Relaxed structures from a DFT study of one V atom on free-standing pristine monolayer 1H-NbS2

They can include metastable forms and reference structures, such as a clean host or a free molecule. Learned potentials proposed many of the starting structures, and made any amorphous part.

A slab (Nb16S32V, net moment 2 μB), relaxed in rev-vdW-DF2:
49
Lattice="13.3287 0 0 -6.6643 11.543 0 0 0 17" pbc="T T F"
S 6.659 3.85 6.587
S 4.988 6.75 6.65
S 4.984 0.945 6.652
S 8.334 0.948 6.653
S -0.002 3.83 6.697
S 3.312 3.847 6.651
S 10.011 3.851 6.652
S -1.672 6.727 6.688
S 1.669 6.732 6.699
S 8.338 6.754 6.651
S -3.35 9.629 6.693
S 0.003 9.628 6.689
S 3.347 9.63 6.698
S 1.636 0.947 6.752
S 11.687 0.948 6.751
S 6.663 9.652 6.751
Nb 3.377 1.949 8.219
Nb 6.659 1.98 8.185
Nb 9.945 1.953 8.219
Nb -1.664 4.784 8.247
Nb 1.665 4.781 8.248
Nb 5.033 4.789 8.186
Nb 8.278 4.785 8.184
Nb 6.664 7.643 8.218
Nb -3.345 7.714 8.245
Nb 3.357 7.711 8.248
Nb -1.689 10.582 8.246
Nb 1.69 10.593 8.248
Nb 0 1.959 8.313
Nb -0.013 7.703 8.25
Nb -4.96 10.559 8.314
Nb 4.969 10.564 8.313
S 5.038 0.978 9.776
S 8.281 0.982 9.777
S 6.661 3.849 9.783
S 3.367 3.876 9.782
S 9.955 3.88 9.776
S -1.675 6.726 9.803
S 1.669 6.732 9.796
S 4.992 6.688 9.781
S 8.337 6.69 9.775
S 0.002 9.63 9.804
S 1.824 1.049 9.907
S 11.494 1.06 9.903
S -0.002 3.88 9.855
S 6.668 9.436 9.906
S -3.304 9.602 9.858
S 3.304 9.604 9.855
V 13.318 0.004 10.413

A slab (Nb16S32V), relaxed in rev-vdW-DF2:
49
Lattice="13.3287 0 0 -6.6643 11.543 0 0 0 17" pbc="T T F"
S 1.686 0.949 6.316
S 4.996 0.968 6.33
S 8.333 0.963 6.307
S 11.629 0.95 6.333
S 3.334 3.849 6.302
S -0.008 3.882 6.329
S 6.653 3.86 6.336
S 9.993 3.851 6.299
S -1.666 6.729 6.307
S 1.665 6.739 6.326
S 5 6.731 6.316
S 8.315 6.736 6.34
S -3.34 9.618 6.327
S 0.004 9.618 6.306
S 3.327 9.618 6.322
S 6.665 9.617 6.302
Nb 0.004 1.924 7.809
Nb 6.696 1.929 7.881
Nb 3.339 1.962 7.877
Nb 9.96 1.969 7.881
Nb -1.72 4.817 7.881
Nb 1.712 4.806 7.877
Nb 4.981 4.824 7.891
Nb 8.349 4.794 7.891
Nb -3.319 7.671 7.882
Nb -0.015 7.696 7.88
Nb 3.353 7.688 7.884
Nb 6.64 7.704 7.892
Nb 5.022 10.537 7.878
Nb -5.026 10.554 7.878
Nb -1.646 10.566 7.878
Nb 1.663 10.593 7.88
S 4.997 0.97 9.431
S 11.66 0.963 9.448
S 6.655 3.86 9.445
S 1.666 6.736 9.438
S 8.316 6.735 9.441
S -3.341 9.617 9.435
S 3.33 9.619 9.442
S 1.665 0.962 9.461
S 8.331 0.966 9.459
S -0.003 3.851 9.452
S 3.337 3.851 9.47
S 9.991 3.852 9.478
S -1.67 6.729 9.459
S 5 6.731 9.466
S 0.003 9.619 9.457
S 6.665 9.614 9.471
V -0.008 1.927 10.701

A slab (Nb16S32V), relaxed in rev-vdW-DF2:
49
Lattice="13.3287 0 0 -6.6643 11.543 0 0 0 17" pbc="T T F"
S 1.599 0.931 6.335
S 4.983 0.93 6.312
S 11.63 0.944 6.301
S 8.297 0.95 6.33
S -0.037 3.833 6.3
S 6.632 3.829 6.303
S 9.948 3.84 6.329
S 3.291 3.859 6.327
S -1.715 6.717 6.34
S 1.631 6.708 6.303
S 4.966 6.719 6.327
S 8.296 6.709 6.307
S -3.364 9.598 6.303
S -0.043 9.599 6.322
S 3.304 9.601 6.308
S 6.625 9.598 6.317
Nb 3.306 1.905 7.808
Nb -0.077 1.947 7.88
Nb 6.633 1.938 7.876
Nb 10.001 1.913 7.879
Nb -1.69 4.769 7.889
Nb 1.582 4.798 7.879
Nb 5.007 4.783 7.877
Nb 8.284 4.808 7.889
Nb -3.399 7.679 7.887
Nb -0.018 7.653 7.878
Nb 3.281 7.674 7.876
Nb 6.659 7.672 7.881
Nb -5.012 10.514 7.877
Nb -1.725 10.539 7.876
Nb 1.648 10.546 7.876
Nb 4.97 10.58 7.878
S 1.628 0.944 9.446
S 8.298 0.952 9.427
S 9.95 3.84 9.446
S -1.714 6.716 9.434
S 4.966 6.718 9.432
S -0.043 9.596 9.434
S 3.303 9.6 9.449
S 6.627 9.597 9.444
S 4.965 0.941 9.464
S 11.627 0.947 9.462
S -0.039 3.834 9.472
S 3.294 3.831 9.453
S 6.636 3.831 9.466
S 1.628 6.71 9.456
S 8.297 6.71 9.468
S -3.364 9.593 9.465
V 3.288 1.905 10.7

A slab (Nb16S32V, net moment 2 μB), relaxed in rev-vdW-DF2:
49
Lattice="13.3287 0 0 -6.6643 11.543 0 0 0 17" pbc="T T F"
S 7.004 9.419 6.374
S 3.016 9.548 6.537
S 4.95 6.616 6.663
S 8.45 6.591 6.712
S 6.632 3.75 6.845
S -1.623 6.716 6.834
S 1.646 6.711 6.819
S -3.25 9.639 6.767
S 1.597 1.057 6.859
S 3.309 3.771 6.896
S -0.023 3.871 6.894
S -0.027 9.676 6.884
S 4.959 0.994 6.954
S 8.384 0.996 7.002
S 10.034 3.756 6.97
S 11.671 0.863 7.462
Nb 5.086 9.982 7.545
Nb 6.693 7.505 8.149
Nb -4.961 10.589 8.241
Nb -3.317 7.715 8.32
Nb 3.403 7.663 8.27
Nb 1.689 4.84 8.424
Nb 5.004 4.802 8.381
Nb 8.275 4.775 8.38
Nb 0.018 7.726 8.4
Nb 1.679 10.594 8.443
Nb 3.214 1.905 8.513
Nb 6.638 1.939 8.52
Nb -1.65 4.844 8.461
Nb -1.711 10.599 8.456
Nb 0.082 2.094 8.588
Nb 9.92 1.991 8.738
S 6.669 9.45 9.599
V 5.614 11.433 9.615
S 3.666 9.844 9.686
S 8.306 6.754 9.85
S 1.745 6.847 9.92
S 5.025 6.753 9.86
S -3.419 9.601 9.911
S 4.931 0.956 10.044
S 3.343 3.865 9.997
S 6.625 3.879 10.006
S -1.681 6.82 9.956
S 0.018 9.658 9.988
S 1.459 0.74 10.107
S 8.258 0.92 10.137
S 0.071 4.029 10.082
S 9.93 4.071 10.059
S 11.524 1.655 10.626

A slab (Nb16S32V, net moment 2 μB), relaxed in rev-vdW-DF2:
49
Lattice="13.3287 0 0 -6.6643 11.543 0 0 0 17" pbc="T T F"
S 1.752 0.799 6.185
S 11.559 0.92 6.323
S 3.43 3.782 6.252
S 1.621 6.856 6.288
S 6.653 9.486 6.348
S 5.039 0.915 6.35
S 5.033 6.656 6.413
S -3.275 9.467 6.409
S 0 9.59 6.411
S 3.354 9.625 6.404
S 8.353 0.99 6.456
S 6.692 3.825 6.497
S 8.354 6.627 6.469
S 10.075 3.872 6.682
S -1.649 6.559 6.663
S -0.084 3.697 7.203
V 0.08 1.433 7.522
Nb 1.919 4.915 7.668
Nb 3.353 1.838 7.844
Nb 3.377 7.669 7.911
Nb -5.007 10.451 7.871
Nb 5.094 10.562 7.92
Nb 6.605 1.881 8.009
Nb 4.954 4.755 8.01
Nb 6.678 7.626 7.992
Nb 0.017 7.716 8.019
Nb -1.675 10.577 7.955
Nb 1.657 10.589 7.962
Nb 10.006 1.891 8.084
Nb 8.285 4.799 8.122
Nb -3.391 7.624 8.071
Nb -1.779 4.822 8.532
S 1.646 0.859 9.369
S 11.909 1.106 9.416
S 1.692 6.683 9.446
S 4.903 0.948 9.521
Nb 0.656 3.068 9.515
S 3.078 3.756 9.543
S 4.966 6.696 9.535
S -3.357 9.618 9.518
S 3.378 9.629 9.474
S 6.68 9.574 9.508
S 8.308 0.928 9.578
S 6.568 3.79 9.603
S -0.003 9.646 9.551
S 8.275 6.721 9.656
S -1.653 6.952 9.725
S 9.793 3.719 9.781
S -0.737 4.309 10.815

A slab (Nb16S32V, net moment 2 μB), relaxed in rev-vdW-DF2:
49
Lattice="13.3287 0 0 -6.6643 11.543 0 0 0 17" pbc="T T F"
S -2.753 8.99 6.353
S 4.678 0.894 6.995
S 8.22 6.683 7.013
S 6.581 3.809 7.149
S -1.481 6.542 7.133
S 0.208 9.572 7.091
S 8.311 0.971 7.183
S 9.966 3.816 7.191
S 5.005 6.742 7.205
S 11.617 1.019 7.322
S 3.241 3.806 7.272
S 1.718 6.681 7.253
S 3.44 9.641 7.287
Nb -3.974 10.696 7.281
S -0.046 3.837 7.373
S 6.913 9.815 7.369
S 1.414 1.132 7.472
Nb -3.336 7.594 8.383
Nb -1.474 10.564 8.532
Nb 6.543 1.838 8.658
Nb 4.954 4.782 8.746
Nb 8.3 4.803 8.668
Nb 0.019 7.691 8.742
Nb 6.681 7.743 8.703
Nb 9.914 1.945 8.82
Nb -1.78 4.807 8.835
Nb 3.348 7.702 8.811
Nb 1.672 10.602 8.775
Nb 3.283 1.927 8.877
Nb 1.662 4.809 8.893
Nb 4.996 10.711 8.909
Nb -0.19 2.016 9.034
V -5.486 10.96 9.324
S -3.508 9.721 9.558
S 8.372 6.811 10.15
S 6.629 3.796 10.229
S -1.772 6.848 10.217
S 4.97 0.831 10.267
S 8.187 0.994 10.302
S 5.052 6.727 10.307
S -0.041 9.602 10.286
S 3.35 3.852 10.41
S 9.84 3.888 10.36
S 1.647 6.787 10.379
S 3.294 9.631 10.37
S 11.467 1.008 10.52
S -0.096 4.006 10.485
S 6.538 9.539 10.503
S 1.573 1.159 10.647

A slab (Nb16S32V, net moment 2 μB), relaxed in rev-vdW-DF2:
49
Lattice="13.3287 0 0 -6.6643 11.543 0 0 0 17" pbc="T T F"
S 6.655 9.035 6.242
S 4.798 6.684 7.135
S 8.521 6.681 7.129
S 6.665 3.806 7.23
S 3.285 3.805 7.306
S 10.04 3.802 7.303
S -1.631 6.718 7.335
S 1.622 6.718 7.336
S 4.98 0.947 7.391
S 8.346 0.952 7.389
S 0.001 3.737 7.376
S 0.001 9.629 7.442
S 1.603 0.832 7.488
S 11.731 0.826 7.475
S -3.379 9.69 7.546
S 3.36 9.694 7.542
V 6.672 10.682 7.6
Nb 6.664 7.626 8.362
Nb 5.013 4.795 8.769
Nb 8.315 4.8 8.77
Nb 3.353 1.97 8.946
Nb 6.661 1.952 8.89
Nb 9.984 1.964 8.942
Nb -1.647 4.769 8.901
Nb 1.644 4.78 8.901
Nb -3.278 7.672 8.883
Nb 3.277 7.682 8.883
Nb -0.003 7.652 8.955
Nb -1.624 10.629 9.025
Nb 1.615 10.639 9.032
Nb -0.004 1.984 9.082
Nb -4.683 10.83 9.438
Nb 4.683 10.827 9.418
S 6.664 9.572 9.786
S 5.106 6.801 10.22
S 8.216 6.801 10.225
S 3.395 3.939 10.431
S 6.665 3.931 10.384
S 9.93 3.935 10.43
S 5.026 1.04 10.522
S 8.299 1.049 10.525
S -0.003 3.922 10.543
S -1.687 6.698 10.482
S 1.68 6.702 10.482
S -0.001 9.592 10.562
S -3.177 9.462 10.671
S 3.173 9.471 10.667
S 1.728 1.204 10.758
S 11.594 1.194 10.755

A slab (Nb16S32V), relaxed in rev-vdW-DF2:
49
Lattice="13.3287 0 0 -6.6643 11.543 0 0 0 17" pbc="T T F"
V 4.99 10.587 6.301
S 1.674 0.965 7.535
S 8.325 0.966 7.531
S 3.336 3.848 7.529
S 9.992 3.847 7.542
S 5.001 6.727 7.536
S 0 9.625 7.542
S 6.668 9.619 7.533
S 4.989 0.974 7.559
S 11.661 0.965 7.552
S 0.003 3.853 7.562
S 6.649 3.852 7.557
S -1.663 6.732 7.555
S 1.664 6.73 7.564
S 8.323 6.728 7.568
S -3.33 9.631 7.567
S 3.329 9.621 7.552
Nb 0.051 1.924 9.124
Nb 6.677 1.92 9.112
Nb 9.943 1.937 9.122
Nb 3.319 1.95 9.112
Nb -1.679 4.797 9.123
Nb 1.695 4.792 9.12
Nb 4.971 4.81 9.112
Nb 8.339 4.779 9.121
Nb -3.319 7.691 9.124
Nb 0.004 7.714 9.124
Nb 3.359 7.655 9.125
Nb 6.639 7.677 9.124
Nb -4.993 10.614 9.123
Nb -1.636 10.588 9.121
Nb 1.63 10.621 9.122
Nb 5.007 10.576 9.192
S 1.672 0.962 10.696
S 4.987 0.975 10.667
S 8.326 0.966 10.698
S 11.657 0.996 10.668
S 3.337 3.847 10.696
S 9.995 3.847 10.698
S 0.002 3.855 10.68
S 6.649 3.853 10.668
S -1.664 6.732 10.688
S 1.662 6.73 10.679
S 5.002 6.731 10.697
S 8.324 6.731 10.674
S -3.333 9.629 10.676
S 0.001 9.623 10.699
S 3.302 9.609 10.671
S 6.686 9.608 10.689

A slab (Nb16S32V, net moment 2 μB), relaxed in rev-vdW-DF2:
49
Lattice="13.3287 0 0 -6.6643 11.543 0 0 0 17" pbc="T T F"
S 7.203 9.154 6.366
S 1.381 0.897 6.897
S 8.506 6.574 6.93
S 4.937 6.698 6.862
S -3.12 9.586 6.916
S 5.033 0.967 7
S 3.31 3.796 6.962
S 6.69 3.8 6.995
S 1.729 6.729 7.016
S 8.377 0.976 7.149
S -0.04 3.786 7.098
S -1.581 6.684 7.051
S 0.154 9.628 7.089
S 10.015 3.824 7.161
S 3.716 9.796 7.323
S 11.534 1.048 7.417
V 6.073 10.695 7.39
Nb 6.696 7.594 8.263
Nb -4.783 10.567 8.409
Nb 3.271 1.832 8.488
Nb 5.022 4.785 8.481
Nb -3.282 7.686 8.542
Nb 6.667 1.932 8.621
Nb 1.68 4.767 8.553
Nb 8.275 4.808 8.62
Nb 0.063 7.687 8.611
Nb 3.365 7.704 8.565
Nb -1.619 10.591 8.578
Nb -1.621 4.814 8.689
Nb 1.688 10.661 8.737
Nb 0.044 1.954 8.769
Nb 9.865 2.047 8.856
S 6.606 9.68 9.544
Nb 4.542 10.952 9.461
S 3.361 3.799 10.049
S 5.072 6.767 10.003
S 8.285 6.823 10.043
S 1.732 0.855 10.146
S 4.934 0.985 10.108
S 1.723 6.681 10.133
S -3.308 9.587 10.111
S 0.075 3.911 10.242
S 6.584 3.869 10.158
S -1.647 6.789 10.173
S -0.019 9.616 10.184
S 8.218 0.983 10.338
S 9.943 4.032 10.288
S 3.124 9.387 10.471
S 11.665 1.355 10.634
